Relaxed surfaces of Zn7N8In5 (P3m1)

Miller indices refer to the conventional cell with roughly a = 3.5 Å, c = 59.6 Å. A slab's termination, or an adsorbate's site, needn't be the most stable one. Unless it was free, the lattice is the bulk crystal's, which may come from another functional.

A (0001) slab (10 In, 16 N and 14 Zn atoms), relaxed in r2SCAN with the first 32 atoms held:
40
Lattice="3.4873 0 0 -1.7437 3.0201 0 0 0 71.906" pbc="T T F"
In 1.744 1.007 11.947
In 1.744 1.007 14.757
N 0 0 15.626
Zn 0 0 17.446
N 0 0 19.262
In 0 2.013 20.139
In 0 2.013 22.949
N 0 0 23.819
Zn 0 0 25.641
N 0 0 27.467
Zn 1.744 1.007 27.762
Zn 0 0 29.709
N 1.744 1.007 29.997
Zn 1.744 1.007 31.826
N 1.744 1.007 33.645
In 0 2.013 34.52
In 0 2.013 37.329
N 1.744 1.007 38.201
Zn 1.744 1.007 40.019
N 1.744 1.007 41.836
In 0 0 42.712
In 0 0 45.52
N 1.744 1.007 46.391
Zn 1.744 1.007 48.212
N 1.744 1.007 50.039
Zn 0 2.013 50.336
Zn 1.744 1.007 52.284
N 0 2.013 52.569
Zn 0 2.013 54.4
N 0 2.013 56.217
In 1.744 1.007 57.097
In 1.744 1.007 59.905
Zn 1.744 1.007 7.224
N 0 0 7.409
Zn 0 0 9.253
N 0 0 11.076
N 0 2.013 60.775
Zn 0 2.013 62.598
N 0 2.013 64.441
Zn 0 0 64.628

A (10-10) slab (40 In, 64 N and 56 Zn atoms), relaxed in r2SCAN with the first 80 atoms held:
160
Lattice="3.4873 0 0 0 59.6597 0 0 0 27.4272" pbc="T T F"
Zn 1.744 0.001 11.197
In 1.744 4.778 11.197
In 1.744 7.588 11.197
Zn 1.744 20.593 11.197
N 1.744 22.829 11.197
Zn 1.744 24.657 11.197
N 1.744 26.476 11.197
N 1.744 31.032 11.197
Zn 1.744 32.851 11.197
N 1.744 34.667 11.197
N 1.744 39.223 11.197
Zn 1.744 41.044 11.197
N 1.744 42.87 11.197
Zn 1.744 45.116 11.197
In 1.744 49.928 11.197
In 1.744 52.736 11.197
N 0 0.239 12.204
Zn 0 2.08 12.204
N 0 3.899 12.204
N 0 8.457 12.204
Zn 0 10.277 12.204
N 0 12.093 12.204
N 0 16.65 12.204
Zn 0 18.472 12.204
N 0 20.298 12.204
Zn 0 22.541 12.204
In 0 35.543 12.204
In 0 38.351 12.204
Zn 0 57.567 12.204
In 1.744 12.971 13.21
In 1.744 15.78 13.21
In 1.744 27.352 13.21
In 1.744 30.16 13.21
Zn 1.744 43.167 13.21
N 1.744 45.401 13.21
Zn 1.744 47.231 13.21
N 1.744 49.049 13.21
N 1.744 53.602 13.21
Zn 1.744 55.426 13.21
N 1.744 57.259 13.21
Zn 0 0.001 14.217
In 0 4.778 14.217
In 0 7.588 14.217
Zn 0 20.593 14.217
N 0 22.829 14.217
Zn 0 24.657 14.217
N 0 26.476 14.217
N 0 31.032 14.217
Zn 0 32.851 14.217
N 0 34.667 14.217
N 0 39.223 14.217
Zn 0 41.044 14.217
N 0 42.87 14.217
Zn 0 45.116 14.217
In 0 49.928 14.217
In 0 52.736 14.217
N 1.744 0.239 15.224
Zn 1.744 2.08 15.224
N 1.744 3.899 15.224
N 1.744 8.457 15.224
Zn 1.744 10.277 15.224
N 1.744 12.093 15.224
N 1.744 16.65 15.224
Zn 1.744 18.472 15.224
N 1.744 20.298 15.224
Zn 1.744 22.541 15.224
In 1.744 35.543 15.224
In 1.744 38.351 15.224
Zn 1.744 57.567 15.224
In 0 12.971 16.23
In 0 15.78 16.23
In 0 27.352 16.23
In 0 30.16 16.23
Zn 0 43.167 16.23
N 0 45.401 16.23
Zn 0 47.231 16.23
N 0 49.049 16.23
N 0 53.602 16.23
Zn 0 55.426 16.23
N 0 57.259 16.23
Zn 1.744 47.193 6.865
N 1.744 49.047 6.964
In 1.744 27.33 7.194
In 1.744 30.176 7.256
N 1.744 45.451 7.331
Zn 1.744 43.469 7.518
In 0 4.581 7.953
Zn 0 24.549 7.969
N 0 26.396 8
In 0 49.366 8.033
N 0 31.072 8.071
Zn 0 41.039 8.118
N 0 42.888 8.146
Zn 0 32.926 8.155
In 0 7.458 8.302
N 0 22.79 8.275
N 0 34.682 8.273
N 0 39.27 8.26
Zn 0 45.372 8.259
Zn 0 20.803 8.538
Zn 0 59.196 8.693
Zn 1.744 2.053 9.136
N 1.744 3.869 9.112
N 1.744 8.437 9.064
Zn 1.744 10.287 9.14
Zn 1.744 18.391 9.139
In 1.744 35.542 9.089
In 1.744 38.413 9.058
N 1.744 0.188 9.184
N 1.744 16.612 9.226
N 1.744 20.237 9.157
Zn 1.744 22.725 9.207
N 1.744 12.05 9.271
Zn 1.744 57.369 9.426
In 0 12.899 10.085
In 0 15.814 10.076
N 0 57.107 10.13
In 0 27.31 10.182
In 0 30.185 10.209
Zn 0 43.137 10.18
N 0 49.064 10.167
N 0 53.46 10.231
Zn 0 55.224 10.162
N 0 45.423 10.291
Zn 0 47.238 10.278
N 1.744 26.468 17.022
N 1.744 31.057 17.03
Zn 1.744 44.918 16.989
In 1.744 50.129 16.995
Zn 1.744 0.04 17.231
Zn 1.744 20.385 17.213
Zn 1.744 32.806 17.225
N 1.744 42.983 17.188
In 1.744 7.546 17.332
N 1.744 22.867 17.273
Zn 1.744 24.712 17.264
In 1.744 52.946 17.35
In 1.744 4.673 17.371
N 1.744 34.661 17.353
N 1.744 39.363 17.378
Zn 1.744 41.206 17.41
Zn 0 22.299 17.889
N 0 0.14 18.056
N 0 3.694 18.058
N 0 8.422 18.136
N 0 20.31 18.147
Zn 0 10.181 18.232
In 0 35.54 18.205
In 0 38.417 18.193
N 0 12.037 18.345
Zn 0 57.747 18.303
Zn 0 1.935 18.358
N 0 16.701 18.418
Zn 0 18.549 18.444
N 1.744 57.141 18.912
In 1.744 12.909 19.193
In 1.744 15.762 19.217
Zn 1.744 55.384 19.227
N 1.744 53.553 19.401
In 0 52.478 20.365

A (10-10) slab (40 In, 64 N and 56 Zn atoms), relaxed in r2SCAN with the first 80 atoms held:
160
Lattice="3.4873 0 0 0 59.6597 0 0 0 27.4272" pbc="T T F"
In 0 12.971 11.197
In 0 15.78 11.197
In 0 27.352 11.197
In 0 30.16 11.197
Zn 0 43.167 11.197
N 0 45.401 11.197
Zn 0 47.231 11.197
N 0 49.049 11.197
N 0 53.602 11.197
Zn 0 55.426 11.197
N 0 57.259 11.197
Zn 1.744 0.001 12.204
In 1.744 4.778 12.204
In 1.744 7.588 12.204
Zn 1.744 20.593 12.204
N 1.744 22.829 12.204
Zn 1.744 24.657 12.204
N 1.744 26.476 12.204
N 1.744 31.032 12.204
Zn 1.744 32.851 12.204
N 1.744 34.667 12.204
N 1.744 39.223 12.204
Zn 1.744 41.044 12.204
N 1.744 42.87 12.204
Zn 1.744 45.116 12.204
In 1.744 49.928 12.204
In 1.744 52.736 12.204
N 0 0.239 13.21
Zn 0 2.08 13.21
N 0 3.899 13.21
N 0 8.457 13.21
Zn 0 10.277 13.21
N 0 12.093 13.21
N 0 16.65 13.21
Zn 0 18.472 13.21
N 0 20.298 13.21
Zn 0 22.541 13.21
In 0 35.543 13.21
In 0 38.351 13.21
Zn 0 57.567 13.21
In 1.744 12.971 14.217
In 1.744 15.78 14.217
In 1.744 27.352 14.217
In 1.744 30.16 14.217
Zn 1.744 43.167 14.217
N 1.744 45.401 14.217
Zn 1.744 47.231 14.217
N 1.744 49.049 14.217
N 1.744 53.602 14.217
Zn 1.744 55.426 14.217
N 1.744 57.259 14.217
Zn 0 0.001 15.224
In 0 4.778 15.224
In 0 7.588 15.224
Zn 0 20.593 15.224
N 0 22.829 15.224
Zn 0 24.657 15.224
N 0 26.476 15.224
N 0 31.032 15.224
Zn 0 32.851 15.224
N 0 34.667 15.224
N 0 39.223 15.224
Zn 0 41.044 15.224
N 0 42.87 15.224
Zn 0 45.116 15.224
In 0 49.928 15.224
In 0 52.736 15.224
N 1.744 0.239 16.23
Zn 1.744 2.08 16.23
N 1.744 3.899 16.23
N 1.744 8.457 16.23
Zn 1.744 10.277 16.23
N 1.744 12.093 16.23
N 1.744 16.65 16.23
Zn 1.744 18.472 16.23
N 1.744 20.298 16.23
Zn 1.744 22.541 16.23
In 1.744 35.543 16.23
In 1.744 38.351 16.23
Zn 1.744 57.567 16.23
Zn 0 57.506 7.712
Zn 1.744 47.139 8.008
Zn 1.744 55.234 8.078
N 1.744 57.147 8.134
In 1.744 27.329 8.186
In 1.744 30.175 8.228
N 1.744 53.492 8.234
N 1.744 45.341 8.291
N 1.744 48.909 8.261
Zn 1.744 43.378 8.561
In 0 4.65 8.931
Zn 0 24.57 8.99
N 0 26.417 9.015
In 0 49.794 9.04
N 0 31.056 9.064
Zn 0 32.909 9.149
Zn 0 40.938 9.139
In 0 52.643 9.091
N 0 39.156 9.212
N 0 42.773 9.181
Zn 0 45.317 9.188
In 0 7.521 9.304
N 0 22.809 9.281
N 0 34.668 9.258
Zn 0 20.822 9.538
Zn 0 59.244 10.035
Zn 1.744 2.128 10.105
N 1.744 3.937 10.095
N 1.744 8.481 10.084
In 1.744 35.496 10.096
In 1.744 38.387 10.078
N 1.744 0.289 10.223
Zn 1.744 10.33 10.197
Zn 1.744 18.412 10.161
N 1.744 20.256 10.155
Zn 1.744 22.736 10.214
Zn 1.744 57.243 10.204
N 1.744 12.082 10.397
N 1.744 16.655 10.401
N 0 57.231 16.979
In 0 12.942 17.216
In 0 15.815 17.243
Zn 0 42.905 17.201
Zn 0 55.465 17.21
In 0 30.191 17.333
N 0 45.469 17.27
Zn 0 47.28 17.309
N 0 49.101 17.334
In 0 27.304 17.352
N 0 53.62 17.353
Zn 1.744 44.833 17.879
N 1.744 42.88 18.142
Zn 1.744 20.402 18.219
N 1.744 26.501 18.198
N 1.744 31.035 18.16
In 1.744 52.696 18.171
In 1.744 4.755 18.345
In 1.744 7.583 18.342
N 1.744 22.88 18.272
Zn 1.744 24.725 18.294
Zn 1.744 32.794 18.269
Zn 1.744 59.556 18.269
N 1.744 34.647 18.358
N 1.744 39.27 18.4
Zn 1.744 41.11 18.438
In 1.744 49.83 18.441
Zn 0 22.319 18.893
N 0 0.228 18.956
N 0 3.78 19.045
N 0 8.46 19.147
Zn 0 2.012 19.206
N 0 20.335 19.155
In 0 35.549 19.177
Zn 0 10.213 19.263
In 0 38.408 19.327
N 0 12.066 19.357
N 0 16.732 19.429
Zn 0 18.578 19.46
In 1.744 12.95 20.184
In 1.744 15.792 20.224
